Relaxed crystal structures

RbPdAuCl4 (P4/mmm), relaxed in r2SCAN:
{"group": "P4/mmm", "cell": {"a": 6.857, "c": 9.856}, "sites": [["Rb", "2g", 0, 0, 0.2647], ["Pd", "2e", 0, 0.5, 0.5], ["Au", "2f", 0, 0.5, 0], ["Cl", "4i", 0, 0.5, 0.2317], ["Cl", "4k", 0.2482, 0.2482, 0.5]]}

RbPdAuCl4 (C2/m), relaxed in r2SCAN:
{"group": "C2/m", "cell": {"a": 23.927, "b": 7.469, "c": 5.023, "beta": 105.86}, "sites": [["Rb", "4i", 0.1902, 0.5, 0.6517], ["Pd", "4i", 0.1273, 0, 0.2716], ["Au", "4g", 0, 0.212, 0], ["Cl", "8j", 0.0714, 0.22, 0.4104], ["Cl", "8j", 0.183, 0.2167, 0.1424]]}

RbPdAuCl4 (P-1), relaxed in r2SCAN:
{"group": "P-1", "cell": {"a": 7.447, "b": 7.192, "c": 4.558, "alpha": 86.71, "beta": 62.82, "gamma": 79.93}, "sites": [["Rb", "1g", 0, 0.5, 0.5], ["Pd", "1a", 0, 0, 0], ["Au", "1d", 0.5, 0, 0], ["Cl", "2i", 0.2625, 0.1727, 0.8604], ["Cl", "2i", 0.2317, 0.7222, 0.81]]}

RbPdAuCl4 (Imma), relaxed in r2SCAN:
{"group": "Imma", "cell": {"a": 6.632, "b": 14.52, "c": 8.521}, "sites": [["Rb", "4a", 0, 0, 0], ["Pd", "4e", 0, 0.25, 0.2741], ["Au", "4e", 0, 0.25, 0.6424], ["Cl", "8g", 0.25, 0.1392, 0.25], ["Cl", "8h", 0, 0.0928, 0.6357]]}

RbPdAuCl4 (P21/m), relaxed in r2SCAN:
{"group": "P2_1/m", "cell": {"a": 11.791, "b": 7.32, "c": 5.152, "beta": 106.57}, "sites": [["Rb", "2e", 0.3811, 0.75, 0.6566], ["Pd", "2e", 0.2493, 0.25, 0.2711], ["Au", "2a", 0, 0, 0], ["Cl", "4f", 0.1381, 0.0265, 0.4122], ["Cl", "4f", 0.3612, 0.0285, 0.1436]]}

RbPdAuCl4 (Pnma), relaxed in r2SCAN:
{"group": "Pnma", "cell": {"a": 22.626, "b": 7.327, "c": 5.147}, "sites": [["Rb", "4c", 0.1905, 0.75, 0.4049], ["Pd", "4c", 0.1246, 0.25, 0.1076], ["Au", "4a", 0, 0, 0], ["Cl", "8d", 0.0692, 0.0266, 0.3217], ["Cl", "8d", 0.1805, 0.0289, 0.9066]]}

RbPdAuCl4 (P21/c), relaxed in r2SCAN:
{"group": "P2_1/c", "cell": {"a": 4.595, "b": 8.382, "c": 20.774, "beta": 90.06}, "sites": [["Rb", "4e", 0.5326, 0.581, 0.1991], ["Pd", "4e", 0.159, 0.2488, 0.1129], ["Au", "4e", -0.0535, 0.8772, 0.053], ["Cl", "4e", 0.2606, -0.0242, 0.1303], ["Cl", "4e", 0.3922, 0.2355, 0.0141], ["Cl", "4e", 0.9779, 0.2753, 0.2168], ["Cl", "4e", 1.046, 0.5105, 0.0929]]}

RbPdAuCl4 (P-1), relaxed in r2SCAN:
{"group": "P-1", "cell": {"a": 4.491, "b": 10.042, "c": 14.122, "alpha": 134.96, "beta": 79.3, "gamma": 88.38}, "sites": [["Rb", "1f", 0.5, 0, 0.5], ["Rb", "1h", 0.5, 0.5, 0.5], ["Pd", "2i", 0.1564, -0.0203, 0.2321], ["Au", "2i", -0.0278, 0.2099, 0.0979], ["Cl", "2i", 0.2184, 0.2048, 0.2248], ["Cl", "2i", 0.2897, 0.7196, -0.0092], ["Cl", "2i", 1.0239, 0.2335, 0.4744], ["Cl", "2i", 1.1434, 0.7655, 0.2443]]}

RbPdAuCl4 (P2/c), relaxed in r2SCAN:
{"group": "P2/n", "cell": {"a": 7.253, "b": 12.442, "c": 4.91, "beta": 105.19}, "sites": [["Rb", "2e", 0.75, 0.3688, 0.75], ["Pd", "2e", 0.25, 0.2568, 0.25], ["Au", "2a", 0, 0, 0], ["Cl", "4g", 0.4616, 0.1287, 0.1568], ["Cl", "4g", 0.4413, 0.3881, 0.1433]]}

RbPdAuCl4 (P21/m), relaxed in r2SCAN+rVV10:
{"group": "P2_1/m", "cell": {"a": 11.586, "b": 7.204, "c": 5.024, "beta": 107.23}, "sites": [["Rb", "2e", 0.3839, 0.75, 0.6523], ["Pd", "2e", 0.248, 0.25, 0.2766], ["Au", "2a", 0, 0, 0], ["Cl", "4f", 0.1387, 0.0234, 0.4306], ["Cl", "4f", 0.3575, 0.0264, 0.1324]]}

RbPdAuCl4 (P21/c), relaxed in r2SCAN+rVV10:
{"group": "P2_1/c", "cell": {"a": 4.475, "b": 10.535, "c": 17.015, "beta": 70.06}, "sites": [["Rb", "4e", 0.4671, 0.5613, 0.2212], ["Pd", "4e", 0.1834, 0.2716, 0.1011], ["Au", "4e", -0.0029, 0.9109, 0.0671], ["Cl", "4e", 0.284, 0.0561, 0.1139], ["Cl", "4e", 0.3016, 0.2513, -0.0429], ["Cl", "4e", 0.0622, 0.2936, 0.2436], ["Cl", "4e", 0.1292, 0.4844, 0.0885]]}

RbPdAuCl4 (P-1), relaxed in r2SCAN:
{"group": "P-1", "cell": {"a": 13.928, "b": 8.68, "c": 5.131, "alpha": 113.76, "beta": 136.62, "gamma": 72.87}, "sites": [["Rb", "2i", 0.2518, 0.4344, 0.2103], ["Pd", "2i", 0.1006, 0.9035, -0.0981], ["Au", "2i", 0.427, 0.8494, 0.574], ["Cl", "2i", 0.0889, 0.1678, 0.2576], ["Cl", "2i", 0.1015, 0.6381, -0.4518], ["Cl", "2i", 0.2924, -0.0161, 0.0889], ["Cl", "2i", 0.5419, 0.6762, 0.9638]]}

RbPdAuCl4 (P-1), relaxed in r2SCAN:
{"group": "P-1", "cell": {"a": 9.582, "b": 8.115, "c": 5.12, "alpha": 78.35, "beta": 89.1, "gamma": 89.77}, "sites": [["Rb", "2i", 0.2518, 0.4342, 0.2727], ["Pd", "2i", 0.1006, 0.9034, 0.7972], ["Au", "2i", 0.4268, 0.8491, 0.8699], ["Cl", "2i", 0.0891, 0.1677, 0.9117], ["Cl", "2i", 0.1013, 0.6382, 0.7073], ["Cl", "2i", 0.2923, 0.9837, 0.5199], ["Cl", "2i", 0.5417, 0.6763, 0.2035]]}

RbPdAuCl4 (P21/c), relaxed in r2SCAN:
{"group": "P2_1/c", "cell": {"a": 9.55, "b": 5.147, "c": 15.885, "beta": 89.95}, "sites": [["Rb", "4e", 0.2526, 0.4047, 0.2178], ["Pd", "4e", 0.0996, 0.7685, 0.9516], ["Au", "4e", 0.4264, 0.8213, 0.9251], ["Cl", "4e", 0.0866, 0.961, 0.0846], ["Cl", "4e", 0.1004, 0.6002, 0.8182], ["Cl", "4e", 0.2888, 0.5148, 0.9919], ["Cl", "4e", 0.5433, 0.0987, 0.8385]]}

RbPdAuCl4 (P-1), relaxed in r2SCAN:
{"group": "P-1", "cell": {"a": 8.849, "b": 7.965, "c": 5.724, "alpha": 77.9, "beta": 89.23, "gamma": 88.57}, "sites": [["Rb", "2i", 0.2467, 0.4542, 0.2926], ["Pd", "2i", 0.1008, 0.9105, 0.7989], ["Au", "1d", 0.5, 0, 0], ["Au", "1f", 0.5, 0, 0.5], ["Cl", "2i", 0.0516, 0.1863, 0.8668], ["Cl", "2i", 0.1337, 0.6345, 0.7469], ["Cl", "2i", 0.2379, 0.0153, 0.4549], ["Cl", "2i", 0.5394, 0.7068, 0.1178]]}

RbPdAuCl4 (P21/c), relaxed in r2SCAN:
{"group": "P2_1/c", "cell": {"a": 8.838, "b": 5.786, "c": 15.511, "beta": 90.47}, "sites": [["Rb", "4e", 0.2386, 0.3586, 0.2313], ["Pd", "4e", 0.1032, 0.7775, 0.9578], ["Au", "2b", 0.5, 0, 0], ["Au", "2d", 0.5, 0.5, 0], ["Cl", "4e", 0.0477, 0.9227, 0.0949], ["Cl", "4e", 0.1388, 0.6479, 0.8199], ["Cl", "4e", 0.2381, 0.4681, 0.0138], ["Cl", "4e", 0.5356, 0.0373, 0.8535]]}

RbPdAuCl4 (P21/c), relaxed in r2SCAN:
{"group": "P2_1/c", "cell": {"a": 11.641, "b": 11.382, "c": 6.028, "beta": 96.43}, "sites": [["Rb", "4e", 0.3648, 0.8864, 0.2716], ["Pd", "4e", 0.0986, 0.0107, 0.8132], ["Au", "4e", 0.2879, 0.247, 0.6019], ["Cl", "4e", 0.9358, 0.1145, 0.8969], ["Cl", "4e", 0.2574, 0.9019, 0.7488], ["Cl", "4e", 0.1228, 0.1356, 0.5201], ["Cl", "4e", 0.4576, 0.3523, 0.6689]]}

RbPdAuCl4 (C2/c), relaxed in r2SCAN:
{"group": "I2/a", "cell": {"a": 17.853, "b": 5.75, "c": 15.476, "beta": 91.22}, "sites": [["Rb", "8f", 0.118, 0.367, 0.2344], ["Pd", "8f", 0.051, 0.7757, 0.9588], ["Au", "4e", 0.25, 0.9885, 0], ["Au", "4e", 0.25, 0.4893, 0], ["Cl", "8f", 0.0254, 0.9267, 0.0955], ["Cl", "8f", 0.067, 0.6393, 0.8213], ["Cl", "8f", 0.1205, 0.4713, 0.0167], ["Cl", "8f", 0.234, 0.9833, 0.1474]]}

RbPdAuCl4 (P-1), relaxed in r2SCAN+rVV10:
{"group": "P-1", "cell": {"a": 8.672, "b": 7.857, "c": 5.639, "alpha": 77.59, "beta": 90.43, "gamma": 88.8}, "sites": [["Rb", "2i", 0.2483, 0.4499, 0.3045], ["Pd", "2i", 0.102, 0.9094, 0.8003], ["Au", "1d", 0.5, 0, 0], ["Au", "1f", 0.5, 0, 0.5], ["Cl", "2i", 0.0496, 0.1902, 0.8606], ["Cl", "2i", 0.1379, 0.6299, 0.7526], ["Cl", "2i", 0.2337, 0.0145, 0.4472], ["Cl", "2i", 0.5419, 0.7025, 0.1225]]}
